Relaxed crystal structures

LiCoAsO4 (Pnma), relaxed in r2SCAN+U:
{"group": "Pnma", "cell": {"a": 10.439, "b": 5.99, "c": 4.89}, "sites": [["Li", "4a", 0, 0, 0], ["Co", "4c", 0.2224, 0.25, 0.4888], ["As", "4c", 0.4053, 0.25, 0.932], ["O", "4c", 0.0534, 0.25, 0.71], ["O", "4c", 0.4044, 0.25, 0.2741], ["O", "8d", 0.1701, 0.5312, 0.2752]]}

Li5Co5Fe2Al2O14 (P2/m), relaxed in r2SCAN+U:
{"group": "P2/m", "cell": {"a": 5.104, "b": 2.898, "c": 16.763, "beta": 96.72}, "sites": [["Li", "1a", 0, 0, 0], ["Co", "1e", 0.5, 0.5, 0], ["Al", "2m", 0.7083, 0, 0.1362], ["Li", "2n", 0.2125, 0.5, 0.1357], ["Li", "2m", 0.4182, 0, 0.2744], ["Fe", "2n", 0.9303, 0.5, 0.2788], ["Co", "2m", 0.1427, 0, 0.4263], ["Co", "2n", 0.6303, 0.5, 0.4221], ["O", "2n", 0.8242, 0.5, 0.0722], ["O", "2m", 0.39, 0, 0.0659], ["O", "2n", 0.5898, 0.5, 0.2005], ["O", "2m", 0.0362, 0, 0.2056], ["O", "2n", 0.2689, 0.5, 0.3498], ["O", "2m", 0.7801, 0, 0.3483], ["O", "1f", 0, 0.5, 0.5], ["O", "1g", 0.5, 0, 0.5]]}
